Relaxed structures from a DFT study of CH3CHCHC adsorbed on Al/Sc-terminated Al3Sc(111)

They can include metastable forms and reference structures, such as a clean host or a free molecule. Learned potentials proposed many of the starting structures, and made any amorphous part.

A slab (Al48C4H5Sc16), relaxed in rev-vdW-DF2 with the first 32 atoms held:
73
Lattice="11.5808 0 0 -5.7904 10.0292 0 0 0 25" pbc="T T F"
Sc 0 0 6
Al 2.895 0 6
Sc 5.79 0 6
Al 8.686 0 6
Al -1.448 2.507 6
Al 1.448 2.507 6
Al 4.343 2.507 6
Al 7.238 2.507 6
Sc -2.895 5.015 6
Al 0 5.015 6
Sc 2.895 5.015 6
Al 5.79 5.015 6
Al -4.343 7.522 6
Al -1.448 7.522 6
Al 1.448 7.522 6
Al 4.343 7.522 6
Al 1.448 0.836 8.364
Al 4.343 0.836 8.364
Al 7.238 0.836 8.364
Al 10.133 0.836 8.364
Sc 0 3.343 8.364
Al 2.895 3.343 8.364
Sc 5.79 3.343 8.364
Al 8.686 3.343 8.364
Al -1.448 5.85 8.364
Al 1.448 5.85 8.364
Al 4.343 5.85 8.364
Al 7.238 5.85 8.364
Sc -2.895 8.358 8.364
Al 0 8.358 8.364
Sc 2.895 8.358 8.364
Al 5.79 8.358 8.364
Al 5.793 1.687 10.737
Sc 8.661 1.667 10.717
Al 1.42 4.171 10.739
Sc 5.804 6.705 10.703
Al 1.469 9.172 10.748
Al -0.023 1.7 10.754
Sc 2.899 1.701 10.795
Al -1.424 4.15 10.772
Al 4.383 4.172 10.759
Al 7.208 4.175 10.75
Al -2.881 6.725 10.765
Sc 0.004 6.675 10.764
Al 2.908 6.697 10.76
Al -4.314 9.198 10.772
Al -1.476 9.185 10.771
Al 4.295 9.169 10.771
Sc 5.792 0.006 13.04
Sc 8.664 5.019 13.034
Sc 5.762 10.01 13.048
Sc 2.932 4.921 13.092
Al 1.322 2.434 13.168
Al 7.192 2.521 13.241
Al 10.07 2.495 13.22
Al 5.846 5.042 13.167
Al 1.518 7.594 13.15
Al 4.416 2.529 13.306
Al -4.337 7.545 13.275
Al -1.49 7.539 13.277
Al 4.334 7.52 13.259
Al -2.909 10.01 13.266
Al 2.888 10.007 13.25
Al -0.136 5.074 13.402
C 1.253 4.087 14.361
H 3.186 2.325 15.263
C 3.466 3.402 15.279
C 2.276 4.239 15.285
H 2.287 5.09 15.987
H 5.465 3.135 16.118
C 4.539 3.698 16.311
H 4.8 4.767 16.314
H 4.194 3.429 17.325

A slab (Al48C4H5Sc16), relaxed in rev-vdW-DF2 with the first 32 atoms held:
73
Lattice="11.5808 0 0 -5.7904 10.0292 0 0 0 25" pbc="T T F"
Sc 0 0 6
Al 2.895 0 6
Sc 5.79 0 6
Al 8.686 0 6
Al -1.448 2.507 6
Al 1.448 2.507 6
Al 4.343 2.507 6
Al 7.238 2.507 6
Sc -2.895 5.015 6
Al 0 5.015 6
Sc 2.895 5.015 6
Al 5.79 5.015 6
Al -4.343 7.522 6
Al -1.448 7.522 6
Al 1.448 7.522 6
Al 4.343 7.522 6
Al 1.448 0.836 8.364
Al 4.343 0.836 8.364
Al 7.238 0.836 8.364
Al 10.133 0.836 8.364
Sc 0 3.343 8.364
Al 2.895 3.343 8.364
Sc 5.79 3.343 8.364
Al 8.686 3.343 8.364
Al -1.448 5.85 8.364
Al 1.448 5.85 8.364
Al 4.343 5.85 8.364
Al 7.238 5.85 8.364
Sc -2.895 8.358 8.364
Al 0 8.358 8.364
Sc 2.895 8.358 8.364
Al 5.79 8.358 8.364
Al -0.009 1.689 10.746
Sc 8.667 1.672 10.705
Al 1.421 4.166 10.749
Sc 5.773 6.686 10.7
Al -1.477 9.191 10.745
Al 1.46 9.188 10.746
Sc 2.882 1.673 10.762
Al 5.782 1.718 10.762
Al -1.426 4.184 10.802
Al 4.371 4.167 10.761
Al 7.217 4.179 10.777
Al -2.889 6.713 10.824
Sc 0.001 6.693 10.764
Al 2.89 6.711 10.75
Al -4.33 9.179 10.752
Al 4.293 9.173 10.761
Sc 5.788 0.017 13.032
Sc 2.889 5.019 13.041
Sc 5.786 10.027 13.038
Al 10.162 2.445 13.089
Al 7.183 2.504 13.226
Al 5.75 4.984 13.23
Sc 8.685 4.996 13.177
Al 1.492 7.562 13.17
Al 7.186 7.553 13.153
Al -2.891 9.98 13.249
Al 1.406 2.54 13.254
Al 4.356 2.531 13.273
Al 4.316 7.535 13.255
Al 2.88 10.016 13.271
Al 0.051 5.011 13.411
Al -1.41 7.601 13.402
C -1.333 5.954 14.491
H -1.888 3.437 15.544
C -2.268 5.535 15.48
C 8.984 4.23 15.811
H -2.908 6.308 15.941
H 7.38 2.957 16.515
C 7.922 3.87 16.806
H 7.185 4.678 16.919
H 8.366 3.673 17.797

A slab (Al48C4H5Sc16), relaxed in rev-vdW-DF2 with the first 32 atoms held:
73
Lattice="11.5808 0 0 -5.7904 10.0292 0 0 0 25" pbc="T T F"
Sc 0 0 6
Al 2.895 0 6
Sc 5.79 0 6
Al 8.686 0 6
Al -1.448 2.507 6
Al 1.448 2.507 6
Al 4.343 2.507 6
Al 7.238 2.507 6
Sc -2.895 5.015 6
Al 0 5.015 6
Sc 2.895 5.015 6
Al 5.79 5.015 6
Al -4.343 7.522 6
Al -1.448 7.522 6
Al 1.448 7.522 6
Al 4.343 7.522 6
Al 1.448 0.836 8.364
Al 4.343 0.836 8.364
Al 7.238 0.836 8.364
Al 10.133 0.836 8.364
Sc 0 3.343 8.364
Al 2.895 3.343 8.364
Sc 5.79 3.343 8.364
Al 8.686 3.343 8.364
Al -1.448 5.85 8.364
Al 1.448 5.85 8.364
Al 4.343 5.85 8.364
Al 7.238 5.85 8.364
Sc -2.895 8.358 8.364
Al 0 8.358 8.364
Sc 2.895 8.358 8.364
Al 5.79 8.358 8.364
Sc 8.693 1.673 10.701
Al 4.358 4.178 10.742
Al -2.898 6.7 10.742
Sc 0.008 6.689 10.707
Al -4.328 9.182 10.748
Al -0.005 1.702 10.753
Sc 2.883 1.683 10.757
Al 5.772 1.698 10.821
Al -1.409 4.16 10.755
Al 1.419 4.173 10.751
Al 7.212 4.161 10.759
Al 2.894 6.731 10.761
Sc 5.794 6.687 10.768
Al -1.487 9.198 10.801
Al 1.457 9.194 10.765
Al 4.301 9.178 10.771
Sc 11.578 0.001 13.04
Sc 2.891 5.028 13.035
Sc 8.685 5.005 13.038
Al -1.487 7.441 13.097
Al -1.421 2.525 13.246
Al 1.393 2.54 13.172
Al 7.289 2.529 13.168
Al 1.506 7.52 13.214
Sc -0.007 10 13.161
Al 2.919 9.997 13.237
Al -0.002 4.995 13.253
Al 5.78 4.961 13.267
Al 4.33 7.531 13.288
Al -4.297 7.558 13.27
Al 4.309 2.579 13.385
Al -2.957 10.028 13.385
C 4.225 0.935 14.474
C 5.142 0.48 15.461
H -1.103 8.425 15.515
C -0.36 9.188 15.776
H 5.802 1.227 15.933
H 1.184 7.843 16.477
C 0.688 8.781 16.768
H 1.464 9.554 16.875
H 0.24 8.608 17.763

A slab (Al48C4H5Sc16), relaxed in rev-vdW-DF2 with the first 32 atoms held:
73
Lattice="11.5808 0 0 -5.7904 10.0292 0 0 0 25" pbc="T T F"
Sc 0 0 6
Al 2.895 0 6
Sc 5.79 0 6
Al 8.686 0 6
Al -1.448 2.507 6
Al 1.448 2.507 6
Al 4.343 2.507 6
Al 7.238 2.507 6
Sc -2.895 5.015 6
Al 0 5.015 6
Sc 2.895 5.015 6
Al 5.79 5.015 6
Al -4.343 7.522 6
Al -1.448 7.522 6
Al 1.448 7.522 6
Al 4.343 7.522 6
Al 1.448 0.836 8.364
Al 4.343 0.836 8.364
Al 7.238 0.836 8.364
Al 10.133 0.836 8.364
Sc 0 3.343 8.364
Al 2.895 3.343 8.364
Sc 5.79 3.343 8.364
Al 8.686 3.343 8.364
Al -1.448 5.85 8.364
Al 1.448 5.85 8.364
Al 4.343 5.85 8.364
Al 7.238 5.85 8.364
Sc -2.895 8.358 8.364
Al 0 8.358 8.364
Sc 2.895 8.358 8.364
Al 5.79 8.358 8.364
Al 5.789 1.682 10.733
Sc 8.668 1.668 10.703
Al 4.353 4.179 10.743
Sc 5.792 6.691 10.728
Al 1.467 9.181 10.746
Al -0.021 1.71 10.769
Sc 2.88 1.688 10.757
Al -1.436 4.154 10.765
Al 1.413 4.168 10.771
Al 7.19 4.16 10.769
Al -2.893 6.72 10.768
Sc -0.003 6.678 10.753
Al 2.898 6.7 10.758
Al -4.322 9.194 10.772
Al -1.485 9.178 10.773
Al 4.299 9.168 10.776
Sc 5.802 -0.001 13.043
Sc 8.655 5.017 13.046
Al 4.478 2.499 13.076
Sc 2.917 4.982 13.139
Al 1.516 7.611 13.13
Sc 5.78 10.025 13.055
Al 10.097 2.493 13.211
Al 5.815 4.993 13.239
Al 2.898 10.019 13.247
Al 1.395 2.439 13.333
Al 7.228 2.513 13.262
Al -0.127 5.034 13.317
Al -4.334 7.543 13.283
Al -1.482 7.532 13.269
Al 4.34 7.554 13.258
Al -2.911 10.014 13.28
C 1.262 4.144 14.378
C 2.078 4.671 15.413
H 3.619 3.198 15.482
C 3.35 4.227 15.754
H 1.766 5.612 15.896
H 5.282 4.823 16.521
C 4.215 4.887 16.784
H 3.959 5.95 16.903
H 4.1 4.398 17.768

A slab (Al48C4H5Sc16), relaxed in rev-vdW-DF2 with the first 32 atoms held:
73
Lattice="11.5808 0 0 -5.7904 10.0292 0 0 0 25" pbc="T T F"
Sc 0 0 6
Al 2.895 0 6
Sc 5.79 0 6
Al 8.686 0 6
Al -1.448 2.507 6
Al 1.448 2.507 6
Al 4.343 2.507 6
Al 7.238 2.507 6
Sc -2.895 5.015 6
Al 0 5.015 6
Sc 2.895 5.015 6
Al 5.79 5.015 6
Al -4.343 7.522 6
Al -1.448 7.522 6
Al 1.448 7.522 6
Al 4.343 7.522 6
Al 1.448 0.836 8.364
Al 4.343 0.836 8.364
Al 7.238 0.836 8.364
Al 10.133 0.836 8.364
Sc 0 3.343 8.364
Al 2.895 3.343 8.364
Sc 5.79 3.343 8.364
Al 8.686 3.343 8.364
Al -1.448 5.85 8.364
Al 1.448 5.85 8.364
Al 4.343 5.85 8.364
Al 7.238 5.85 8.364
Sc -2.895 8.358 8.364
Al 0 8.358 8.364
Sc 2.895 8.358 8.364
Al 5.79 8.358 8.364
Sc 2.899 1.674 10.706
Sc 8.677 1.698 10.737
Al -1.428 4.18 10.734
Al -2.89 6.717 10.743
Al 2.889 6.7 10.744
Sc 5.792 6.699 10.74
Al -4.331 9.196 10.748
Al 1.449 9.191 10.736
Al -0.019 1.694 10.823
Al 5.781 1.709 10.754
Al 1.424 4.155 10.761
Al 4.375 4.174 10.759
Al 7.209 4.175 10.752
Sc 0.009 6.683 10.763
Al -1.497 9.172 10.774
Al 4.285 9.189 10.803
Sc 5.772 0 13.038
Sc -2.883 5.009 13.029
Sc 2.901 5.011 13.038
Al -4.212 7.507 13.14
Sc 5.763 9.946 13.118
Al 8.585 0.029 13.219
Al 1.492 2.51 13.193
Al 7.187 2.539 13.178
Al 1.515 7.551 13.239
Al 4.364 2.526 13.252
Al -0.003 4.95 13.262
Al 5.786 4.99 13.252
Al -1.433 7.52 13.285
Al 4.358 7.461 13.298
Al -2.886 9.994 13.258
Al -1.459 2.563 13.447
C 9.97 0.869 14.451
C 10.709 0.096 15.338
C 4.9 8.677 15.327
H 3.86 8.297 15.35
H -0.123 0.563 16.002
H 5.888 6.861 16.025
C 5.808 7.929 16.284
H -4.755 8.348 16.275
H 5.425 7.988 17.318
